Relaxed structures: P6322 BaAl2O4(0001) on I-42d CaGeN2(101)

2 cells of BaAl2O4(0001) on 2 of CaGeN2(101), with [11-20] along [010]; the film is strained by +4.9% and −0.7% in the plane and −0.9% along its normal. The learned potential PET-MAD placed the film on the substrate, for up to three pairs of terminations. DFT then relaxed up to 6 Å on each side of the interface, with the rest of the substrate held and the rest of the film rigid, and the same atoms of each slab alone.

The interface (20 Al, 10 Ba, 20 Ca, 20 Ge, 40 N and 40 O atoms), relaxed in r2SCAN+rVV10:
150
Lattice="2.8293 4.6408 0 -7.6122 4.6408 0 0 0 56" pbc="T T F"
N -3.811 7.662 6.81
Ca -1.701 7.029 6.962
Ca -5.708 6.604 7.308
N 0.769 4.032 8.271
N -4.566 4.296 8.259
Ge -3.563 8.45 8.421
Ge -0.967 3.921 8.674
N -1.904 5.426 8.863
N -7.094 5.37 9.122
Ge 1.545 5.361 9.407
N -1.768 2.534 9.467
Ge -3.708 5.375 9.458
N -4.043 7.179 9.744
Ca -1.131 7.015 10.416
Ca 1.332 2.42 10.551
N 0.833 4.768 11.048
N -4.175 4.627 11.106
Ca -6.458 3.982 11.599
Ca -1.382 3.974 11.661
N 0.273 1.425 12.488
N -2.119 6.066 12.488
Ge -1.516 0.924 12.686
Ge -3.907 5.565 12.686
N -2.338 2.513 13.224
N -4.729 7.153 13.224
Ge -4.126 2.516 13.763
Ge 1.095 2.516 13.763
N -4.5 4.335 13.96
N 0.721 4.335 13.96
Ca -6.737 4.107 14.84
Ca -1.516 4.107 14.84
N 0.502 1.789 15.378
N -1.89 6.43 15.378
Ca -1.735 1.058 15.917
Ca -4.126 5.698 15.917
N -2.557 3.15 16.797
N -4.948 7.791 16.797
Ge -4.345 2.649 16.994
Ge 0.876 2.649 16.994
N -5.167 4.237 17.533
N 0.054 4.237 17.533
Ge -6.956 4.24 18.071
Ge -1.735 4.24 18.071
N 0.283 1.419 18.269
N -2.109 6.06 18.269
Ca -1.954 1.191 19.148
Ca -4.345 5.832 19.148
N -2.328 3.514 19.687
N -4.719 8.155 19.687
Ca -4.564 2.782 20.225
Ca 0.657 2.783 20.225
N -5.386 4.875 21.105
N -0.165 4.875 21.105
Ge -7.174 4.374 21.302
Ge -1.954 4.374 21.302
N -0.384 1.322 21.841
N -2.776 5.962 21.841
Ge -2.173 1.325 22.38
Ge -4.564 5.965 22.38
N -2.546 3.144 22.577
N -4.938 7.785 22.577
Ca 0.473 2.9 23.426
Ca -4.8 3.015 23.353
N -5.168 5.25 24.006
N 0.105 5.205 24.025
Ca -2.275 4.645 24.475
Ca -7.331 4.475 24.553
N -3.122 6.824 25.098
N -0.634 1.95 25.515
Ge -2.437 1.511 25.604
Ge -4.741 6.09 25.651
N -5.648 7.702 25.944
N -3.279 3.079 25.959
Ge 0.273 3.202 26.398
Ge -2.225 7.606 26.544
N -0.191 4.895 26.939
N -5.272 4.857 26.987
N -3.01 6.703 27.856
Ca -2.617 4.286 28.028
Ca -4.708 8.541 28.02
Al 0.079 5.45 28.809
Al -5.136 5.43 28.904
O -1.028 1.026 29.097
O -6.051 6.952 29.081
O -3.511 2.296 29.323
O -0.707 3.985 29.456
O -6.036 4.097 29.68
Al -2.519 6.976 29.68
Al -0.065 2.355 29.785
O -3.64 5.417 29.84
O 0.007 2.168 31.503
O -2.344 6.978 31.503
Ba -2.708 3.806 31.639
Ba -4.874 8.438 31.709
Al -2.38 6.855 33.233
Al -0.007 2.222 33.254
O -1.695 2.065 33.745
O -4.417 3.722 33.745
O 0.804 3.722 33.745
O -6.741 5.409 33.749
O -1.52 5.409 33.749
O -4.086 6.706 33.745
Al -5.053 5.299 34.21
Al 0.168 5.299 34.21
Ba -2.49 3.745 35.943
O -5.012 5.289 35.944
O 0.209 5.289 35.944
Ba -4.881 8.386 35.943
Al -5.044 5.311 37.678
Al 0.177 5.311 37.678
O -0.96 0.822 38.148
O -5.851 3.806 38.137
O -0.63 3.806 38.137
O -3.351 5.463 38.148
O -5.916 6.761 38.141
O -0.695 6.761 38.141
Al 0.009 2.23 38.605
Al -2.383 6.871 38.605
O -0.025 2.243 40.339
Ba -2.555 3.786 40.339
O -2.416 6.884 40.339
Ba -4.946 8.427 40.339
Al 0 2.217 42.072
Al -2.391 6.857 42.072
O -1.695 2.065 42.536
O -4.417 3.722 42.536
O 0.804 3.722 42.536
O -6.741 5.409 42.539
O -1.52 5.409 42.539
O -4.086 6.706 42.536
Al -5.053 5.299 43
Al 0.168 5.299 43
Ba -2.413 3.691 44.709
O -5.061 5.368 44.737
O 0.16 5.368 44.737
Ba -4.805 8.332 44.709
Al -4.956 5.196 46.467
Al 0.265 5.196 46.467
O -0.831 0.665 46.823
O -5.709 3.628 46.799
O -0.488 3.628 46.799
O -3.222 5.306 46.823
O -5.823 6.542 47.191
O -0.602 6.542 47.191
Al 0.049 2.078 47.498
Al -2.342 6.719 47.498
Ba -2.384 3.638 48.942
Ba -4.776 8.279 48.942
O -0.325 2.163 49.187
O -2.717 6.804 49.187

The strained slab of P6322 BaAl2O4(0001) alone (20 Al, 10 Ba and 40 O atoms), relaxed in r2SCAN+rVV10:
70
Lattice="2.8293 4.6408 0 -7.6122 4.6408 0 0 0 33.6" pbc="T T F"
Al -4.928 5.382 6.825
Al 0.293 5.382 6.825
O -0.861 0.913 6.887
O -3.253 5.554 6.887
O -3.434 2.144 7.092
O -5.689 3.895 7.052
O -0.469 3.895 7.052
O -5.826 6.785 7.092
Al 0.083 2.281 7.421
Al -2.309 6.922 7.421
O -0.068 2.216 9.157
Ba -2.484 3.832 9.151
O -2.459 6.857 9.157
Ba -4.876 8.473 9.151
Al 0.01 2.223 10.89
Al -2.382 6.864 10.89
O -1.684 2.07 11.355
O -4.406 3.727 11.355
O 0.815 3.727 11.355
O -6.73 5.414 11.359
O -1.509 5.414 11.359
O -4.075 6.711 11.355
Al -5.042 5.304 11.82
Al 0.179 5.304 11.82
Ba -2.479 3.75 13.553
O -5.001 5.294 13.554
O 0.22 5.294 13.554
Ba -4.87 8.391 13.553
Al -5.033 5.316 15.288
Al 0.188 5.316 15.288
O -5.84 3.811 15.747
O -0.619 3.811 15.747
O -0.949 0.827 15.758
O -3.34 5.468 15.758
O -5.905 6.766 15.751
O -0.684 6.766 15.751
Al 0.02 2.236 16.215
Al -2.372 6.876 16.215
O -0.014 2.248 17.949
Ba -2.544 3.792 17.948
O -2.405 6.889 17.949
Ba -4.935 8.432 17.948
Al 0.011 2.222 19.682
Al -2.38 6.863 19.682
O -1.684 2.07 20.145
O -4.406 3.727 20.146
O 0.815 3.727 20.146
O -6.73 5.414 20.149
O -1.509 5.414 20.149
O -4.075 6.711 20.145
Al -5.042 5.304 20.61
Al 0.179 5.304 20.61
Ba -2.402 3.696 22.319
O -5.05 5.373 22.347
O 0.171 5.373 22.347
Ba -4.794 8.337 22.319
Al -4.945 5.201 24.077
Al 0.276 5.201 24.077
O -0.82 0.671 24.433
O -5.698 3.634 24.409
O -0.477 3.634 24.409
O -3.211 5.311 24.433
O -5.812 6.547 24.801
O -0.592 6.548 24.801
Al 0.06 2.083 25.108
Al -2.332 6.724 25.108
Ba -2.373 3.643 26.552
Ba -4.765 8.284 26.552
O -0.314 2.168 26.797
O -2.706 6.809 26.797

The interface (20 Al, 10 Ba, 20 Ca, 20 Ge, 40 N and 40 O atoms), relaxed in r2SCAN+rVV10:
150
Lattice="2.8293 4.6408 0 -7.6122 4.6408 0 0 0 56" pbc="T T F"
Ca -2.931 5.706 6.692
N -3.939 7.614 6.761
Ca -5.97 6.764 7.282
N -4.592 4.623 8.047
N 0.731 4.057 8.302
Ge -3.473 8.477 8.275
Ge -0.987 3.895 8.739
N -1.95 5.381 8.881
N -7.101 5.384 9.029
Ge 1.564 5.356 9.425
Ge -3.76 5.457 9.47
N -1.736 2.525 9.598
N -3.878 7.282 9.732
Ca -1.195 7.051 10.325
Ca 1.387 2.386 10.537
N -4.269 4.69 11.069
N 0.894 4.707 11.063
Ca -6.487 3.998 11.604
Ca -1.325 3.96 11.687
N 0.273 1.425 12.479
N -2.119 6.066 12.479
Ge -1.516 0.924 12.676
Ge -3.907 5.565 12.676
N -2.338 2.513 13.215
N -4.729 7.153 13.215
Ge -4.126 2.516 13.754
Ge 1.095 2.516 13.754
N -4.5 4.335 13.951
N 0.721 4.335 13.951
Ca -6.737 4.107 14.831
Ca -1.516 4.107 14.831
N 0.502 1.789 15.369
N -1.89 6.43 15.369
Ca -1.735 1.058 15.908
Ca -4.126 5.698 15.908
N -2.557 3.15 16.787
N -4.948 7.791 16.787
Ge -4.345 2.649 16.985
Ge 0.876 2.649 16.985
N -5.167 4.237 17.523
N 0.054 4.237 17.523
Ge -6.956 4.24 18.062
Ge -1.735 4.24 18.062
N 0.283 1.419 18.259
N -2.109 6.06 18.259
Ca -1.954 1.191 19.139
Ca -4.345 5.832 19.139
N -2.328 3.514 19.677
N -4.719 8.155 19.677
Ca -4.564 2.782 20.216
Ca 0.657 2.783 20.216
N -5.386 4.875 21.096
N -0.165 4.875 21.096
Ge -7.174 4.374 21.293
Ge -1.954 4.374 21.293
N -0.384 1.322 21.832
N -2.776 5.962 21.832
Ge -2.173 1.325 22.37
Ge -4.564 5.965 22.37
N -2.546 3.144 22.568
N -4.938 7.785 22.568
Ca -4.786 2.947 23.454
Ca 0.488 2.879 23.468
N -5.217 5.237 23.937
N 0.105 5.202 24.006
Ca -2.177 4.554 24.42
Ca -7.393 4.513 24.676
N -3.06 6.625 25.4
N -0.677 1.908 25.543
Ge -4.841 6.087 25.515
Ge 0.364 6.098 25.627
N -3.281 3.078 25.846
N -5.716 7.675 25.966
Ge -4.964 3.109 26.588
Ge 0.206 3.066 26.578
N -0.332 4.819 26.876
N -5.276 4.926 26.854
Ca -2.822 4.878 27.528
Ca -4.881 7.448 28.209
N -2.387 7.275 28.318
O 0.366 2.933 28.688
Al -0.125 4.762 28.778
Al -5.361 4.298 29.297
O -7.096 4.688 29.284
O -1.709 4.732 29.462
O -4.302 5.725 29.548
O -1.956 1.28 29.551
Al -0.258 1.515 29.789
Al -2.566 6.248 30.044
O -5.235 3.315 30.75
O 0.04 1.707 31.523
Ba -2.711 3.125 31.717
O -2.541 5.702 31.719
Ba -4.856 7.638 31.89
Al -0.029 1.483 33.314
Al -2.412 6.05 33.403
O -0.672 3.016 33.868
O -3.392 4.677 33.868
O 1.829 4.677 33.868
O -5.956 5.97 33.872
O -0.736 5.97 33.872
O -3.064 7.657 33.868
Al -5.085 4.52 34.333
Al 0.135 4.52 34.333
Ba -2.53 2.954 36.066
O -5.057 4.489 36.066
O 0.163 4.489 36.066
Ba -4.921 7.595 36.066
Al -5.092 4.507 37.8
Al 0.129 4.507 37.8
O -1.732 1.273 38.26
O -4.451 2.933 38.271
O 0.77 2.933 38.271
O -6.78 4.617 38.264
O -1.559 4.617 38.264
O -4.123 5.914 38.26
Al -0.039 1.426 38.728
Al -2.43 6.067 38.728
O -0.065 1.45 40.461
Ba -2.596 2.993 40.461
O -2.457 6.091 40.461
Ba -4.988 7.633 40.461
Al -0.03 1.44 42.195
Al -2.422 6.081 42.195
O -0.672 3.016 42.658
O -3.392 4.677 42.659
O 1.829 4.677 42.659
O -5.956 5.97 42.662
O -0.736 5.97 42.662
O -3.064 7.657 42.658
Al -5.085 4.52 43.123
Al 0.135 4.52 43.123
Ba -2.446 2.91 44.832
Ba -4.838 7.551 44.832
O -5.15 4.496 44.86
O 0.07 4.496 44.86
Al -4.949 4.481 46.589
Al 0.271 4.481 46.589
O -1.509 1.228 46.922
O -4.253 2.889 46.946
O 0.968 2.889 46.946
O -3.901 5.868 46.922
O -6.543 4.635 47.314
O -1.323 4.635 47.314
Al 0.115 1.461 47.62
Al -2.276 6.101 47.62
Ba -2.386 2.909 49.065
Ba -4.778 7.55 49.065
O -0.132 1.754 49.309
O -2.524 6.395 49.309

The interface (20 Al, 10 Ba, 20 Ca, 20 Ge, 40 N and 40 O atoms), relaxed in r2SCAN+rVV10:
150
Lattice="2.8293 4.6408 0 -7.6122 4.6408 0 0 0 56" pbc="T T F"
N -3.811 7.662 6.566
Ca -1.701 7.029 6.718
Ca -5.708 6.604 7.064
N 0.769 4.032 8.027
N -4.566 4.296 8.015
Ge -3.563 8.45 8.178
Ge -0.967 3.921 8.43
N -1.904 5.426 8.619
N -7.094 5.37 8.879
N -1.768 2.534 9.223
Ge -3.708 5.375 9.215
Ge 1.545 5.361 9.163
N -4.043 7.179 9.501
Ca -1.131 7.015 10.173
Ca 1.332 2.42 10.307
N 0.833 4.768 10.805
N -4.175 4.627 10.862
Ca -6.458 3.982 11.356
Ca -1.382 3.974 11.418
N 0.273 1.425 12.245
N -2.119 6.066 12.245
Ge -1.516 0.924 12.442
Ge -3.907 5.565 12.442
N -2.338 2.513 12.981
N -4.729 7.153 12.981
Ge -4.126 2.516 13.519
Ge 1.095 2.516 13.519
N -4.5 4.335 13.717
N 0.721 4.335 13.717
Ca -6.737 4.107 14.596
Ca -1.516 4.107 14.596
N 0.502 1.789 15.135
N -1.89 6.43 15.135
Ca -1.735 1.058 15.673
Ca -4.126 5.698 15.673
N -2.557 3.15 16.553
N -4.948 7.791 16.553
Ge -4.345 2.649 16.75
Ge 0.876 2.649 16.75
N -5.167 4.237 17.289
N 0.054 4.237 17.289
Ge -6.956 4.24 17.828
Ge -1.735 4.24 17.828
N 0.283 1.419 18.025
N -2.109 6.06 18.025
Ca -1.954 1.191 18.905
Ca -4.345 5.832 18.905
N -2.328 3.514 19.443
N -4.719 8.155 19.443
Ca -4.564 2.782 19.982
Ca 0.657 2.783 19.982
N -5.386 4.875 20.861
N -0.165 4.875 20.861
Ge -7.174 4.374 21.059
Ge -1.954 4.374 21.059
N -0.384 1.322 21.597
N -2.776 5.962 21.597
Ge -2.173 1.325 22.136
Ge -4.564 5.965 22.136
N -2.546 3.144 22.333
N -4.938 7.785 22.333
Ca 0.499 2.878 23.18
Ca -4.777 2.96 23.237
N -5.241 5.266 23.715
N 0.132 5.194 23.769
Ca -2.233 4.591 24.264
Ca -4.552 9.096 24.3
N -3.12 6.695 25.056
Ge 0.317 6.045 25.442
Ge -4.844 6.081 25.353
N -0.665 1.64 25.62
N -3.325 3.015 25.699
N 1.863 3.054 25.722
Ge 0.144 3.132 26.177
N -0.534 4.749 26.534
Ge -2.234 7.638 26.458
N -5.316 4.88 26.64
Ca -2.817 4.774 27.436
Ca -4.583 8.901 27.522
N -2.913 7.042 28.026
O 2.047 4.435 29.403
O -2.657 4.139 29.502
Ba -0.262 6.044 29.609
Ba -4.946 6.088 29.69
Al 2.448 4.459 31.109
Al -2.627 4.339 31.236
O -6.26 4.265 31.449
O -3.224 5.964 31.646
O -0.93 1.39 31.687
O -0.94 4.339 31.726
O 1.623 3.012 31.763
O -3.647 3.042 31.861
Al -2.56 7.538 32.138
Al -0.093 2.865 32.16
O -0.132 2.828 33.893
Ba 0.042 5.93 33.872
Ba -5.216 5.972 33.934
O -2.698 7.554 33.873
Al -0.214 2.864 35.618
Al -2.605 7.505 35.618
O 0.428 1.288 36.081
O -1.9 2.975 36.085
O -4.464 4.268 36.082
O 0.756 4.268 36.082
O -1.964 5.929 36.081
O -4.292 7.616 36.085
Al -2.771 4.425 36.546
Al 2.45 4.425 36.546
O -2.799 4.457 38.28
O 2.422 4.457 38.28
Ba -5.327 5.991 38.279
Ba -0.106 5.991 38.279
Al -2.765 4.439 40.014
Al 2.456 4.439 40.014
O -1.014 1.372 40.484
O -3.733 3.032 40.473
O 1.488 3.032 40.473
O -6.297 4.328 40.477
O -1.076 4.328 40.477
O -3.405 6.013 40.484
Al -0.205 2.878 40.941
Al -2.597 7.519 40.941
O -0.179 2.854 42.675
Ba -5.26 5.953 42.675
Ba -0.039 5.953 42.675
O -2.57 7.495 42.675
Al -0.214 2.864 44.408
Al -2.605 7.505 44.408
O 0.428 1.288 44.872
O -1.9 2.975 44.875
O -4.464 4.268 44.872
O 0.756 4.268 44.872
O -1.964 5.929 44.872
O -4.292 7.616 44.875
Al -2.771 4.425 45.337
Al 2.45 4.425 45.337
O -2.81 4.465 47.068
O 2.411 4.465 47.068
Ba -5.321 5.995 47.095
Ba -0.1 5.995 47.095
Al -2.759 4.455 48.811
Al 2.462 4.455 48.811
O -0.951 1.403 49.23
O -3.734 3.067 49.232
O 1.487 3.067 49.232
O -6.301 4.303 49.222
O -1.08 4.303 49.222
O -3.343 6.043 49.23
Al -0.181 2.892 49.43
Al -2.572 7.533 49.43

The strained slab of P6322 BaAl2O4(0001) alone (20 Al, 10 Ba and 40 O atoms), relaxed in r2SCAN+rVV10:
70
Lattice="2.8293 4.6408 0 -7.6122 4.6408 0 0 0 33.6" pbc="T T F"
O 1.917 4.114 6.813
O -2.792 4.728 6.824
Ba -0.143 5.693 6.991
Ba -5.084 6.027 7.121
Al 2.421 4.292 8.466
Al -2.715 4.35 8.52
O -6.271 4.1 8.707
O -3.672 2.911 8.998
O -1.001 4.178 8.951
O -0.903 1.246 9.054
O 1.605 2.899 9.255
O -3.324 5.853 9.277
Al -0.138 2.764 9.53
Al -2.55 7.442 9.493
Ba 0.019 5.916 11.235
O -2.565 7.634 11.231
O -0.272 2.83 11.255
Ba -5.206 5.913 11.316
Al -0.219 2.866 12.981
Al -2.611 7.507 12.981
O 0.422 1.29 13.444
O -1.905 2.976 13.448
O -4.47 4.27 13.444
O 0.751 4.27 13.444
O -1.969 5.931 13.444
O -4.297 7.617 13.448
Al -2.776 4.427 13.909
Al 2.444 4.427 13.909
O -2.804 4.458 15.643
O 2.416 4.458 15.643
Ba -5.332 5.993 15.642
Ba -0.111 5.993 15.642
Al -2.77 4.44 17.377
Al 2.451 4.44 17.377
O -1.019 1.373 17.847
O -3.738 3.033 17.836
O 1.482 3.033 17.836
O -6.303 4.33 17.84
O -1.082 4.33 17.84
O -3.411 6.014 17.847
Al -0.211 2.88 18.304
Al -2.602 7.52 18.304
O -0.184 2.856 20.038
Ba -5.266 5.954 20.037
Ba -0.045 5.954 20.037
O -2.576 7.497 20.038
Al -0.219 2.866 21.771
Al -2.611 7.507 21.771
O 0.422 1.29 22.235
O -1.905 2.976 22.238
O -4.47 4.27 22.235
O 0.751 4.27 22.235
O -1.969 5.931 22.235
O -4.297 7.617 22.238
Al -2.776 4.427 22.699
Al 2.444 4.427 22.699
O -2.815 4.467 24.431
O 2.405 4.467 24.431
Ba -5.326 5.996 24.458
Ba -0.105 5.996 24.458
Al -2.764 4.457 26.174
Al 2.456 4.457 26.174
O -0.957 1.404 26.593
O -3.739 3.069 26.594
O 1.482 3.069 26.594
O -6.306 4.304 26.585
O -1.085 4.304 26.585
O -3.348 6.045 26.593
Al -0.186 2.894 26.793
Al -2.578 7.534 26.793
